Relaxed structures: Pnma GdAlO3(100) on Pnma K2SO4(010)

2 cells of GdAlO3(100) on 1 of K2SO4(010), with [010] along [100]; the film is strained by −0.4% and −4.9% in the plane and +2.6% along its normal. The learned potential PET-MAD placed the film on the substrate, for up to three pairs of terminations. DFT then relaxed up to 6 Å on each side of the interface, with the rest of the substrate held and the rest of the film rigid, and the same atoms of each slab alone.

The strained slab of Pnma GdAlO3(100) alone (28 Al, 28 Gd and 84 O atoms), relaxed in r2SCAN+rVV10:
140
Lattice="7.3753 0 0 0 9.9218 0 0 0 32" pbc="T T F"
O 2.094 2.882 6.914
O 5.558 2.882 6.912
O 2.094 7.843 6.914
O 5.558 7.843 6.912
Gd 0.138 3.745 7.451
Gd 0.138 8.706 7.451
O 3.826 0.946 7.701
O 3.826 5.907 7.701
O 0.139 1.436 7.775
O 0.139 6.397 7.775
Al 2.059 1.413 7.961
Al 5.593 1.413 7.96
Al 2.059 6.373 7.961
Al 5.593 6.373 7.96
Gd 3.826 3.715 8.071
Gd 3.826 8.676 8.071
O 1.696 4.805 8.937
O 5.955 4.806 8.936
O 1.696 9.766 8.937
O 5.955 9.767 8.936
O 2.247 2.298 9.527
O 5.405 2.298 9.526
O 2.247 7.258 9.527
O 5.405 7.259 9.526
Gd 0.139 1.183 10.222
Gd 0.139 6.144 10.222
O 3.826 4.143 10.457
O 3.826 9.104 10.457
O 0.139 3.439 10.642
Al 1.991 3.796 10.568
Al 5.661 3.796 10.567
O 0.139 8.4 10.642
Al 1.991 8.757 10.568
Al 5.661 8.756 10.567
Gd 3.828 1.388 10.924
Gd 3.828 6.349 10.924
O 1.685 0.302 11.695
O 5.97 0.302 11.691
O 1.685 5.263 11.695
O 5.97 5.262 11.691
O 2.28 2.783 12.185
O 5.369 2.786 12.181
O 2.28 7.744 12.185
O 5.369 7.747 12.181
Gd 0.135 3.882 12.979
Gd 0.135 8.843 12.979
O 3.84 0.914 13.192
O 3.84 5.875 13.192
Al 1.98 1.311 13.293
Al 5.668 1.312 13.294
Al 1.98 6.272 13.293
Al 5.668 6.272 13.294
O 0.122 1.709 13.394
O 0.122 6.67 13.394
Gd 3.826 3.702 13.606
Gd 3.826 8.663 13.606
O 1.669 4.811 14.414
O 6.003 4.791 14.42
O 1.669 9.772 14.414
O 6.003 9.752 14.42
O 2.316 2.311 14.873
O 5.356 2.331 14.877
O 2.316 7.272 14.873
O 5.356 7.292 14.877
Gd 0.139 1.22 15.688
Gd 0.139 6.181 15.688
O 3.809 4.188 15.899
O 3.809 9.149 15.899
Al 1.981 3.791 16
Al 5.668 3.792 16
Al 1.981 8.752 16
Al 5.668 8.753 16
O 0.153 3.394 16.101
O 0.153 8.355 16.101
Gd 3.823 1.402 16.313
Gd 3.823 6.363 16.313
O 1.646 0.312 17.127
O 5.981 0.291 17.124
O 1.646 5.272 17.127
O 5.981 5.252 17.124
O 2.293 2.773 17.585
O 5.333 2.792 17.58
O 2.293 7.734 17.585
O 5.333 7.753 17.58
Gd 0.135 3.882 18.394
Gd 0.135 8.843 18.394
O 3.84 0.914 18.607
O 3.84 5.875 18.607
Al 1.98 1.311 18.708
Al 5.668 1.312 18.709
Al 1.98 6.272 18.708
Al 5.668 6.272 18.709
O 0.122 1.709 18.809
O 0.122 6.67 18.809
Gd 3.826 3.702 19.02
Gd 3.826 8.663 19.02
O 1.658 4.779 19.789
O 5.991 4.775 19.793
O 1.658 9.74 19.789
O 5.991 9.736 19.793
O 2.296 2.309 20.297
O 5.346 2.31 20.302
O 2.296 7.27 20.297
O 5.346 7.271 20.302
Gd 0.133 1.228 21.046
Gd 0.133 6.189 21.046
O 3.822 4.185 21.307
O 3.822 9.146 21.307
Al 1.967 3.784 21.415
Al 5.679 3.785 21.416
Al 1.967 8.745 21.415
Al 5.679 8.746 21.416
O 0.136 3.393 21.543
O 0.136 8.354 21.543
Gd 3.822 1.443 21.755
Gd 3.822 6.404 21.755
O 1.684 0.341 22.426
O 5.96 0.342 22.427
O 1.684 5.301 22.426
O 5.96 5.302 22.427
O 2.289 2.79 23.039
O 5.356 2.79 23.04
O 2.289 7.751 23.039
O 5.356 7.751 23.04
Gd 0.136 3.867 23.897
Gd 0.136 8.828 23.897
Al 1.897 1.213 24.001
Al 5.75 1.213 24.002
Al 1.897 6.174 24.001
Al 5.75 6.174 24.002
O 3.822 1.154 24.159
O 3.822 6.115 24.159
O 0.136 1.705 24.276
O 0.136 6.665 24.276
Gd 3.823 3.862 24.476
Gd 3.823 8.823 24.476
O 1.861 4.679 25.033
O 5.784 4.679 25.032
O 1.861 9.64 25.033
O 5.784 9.64 25.032
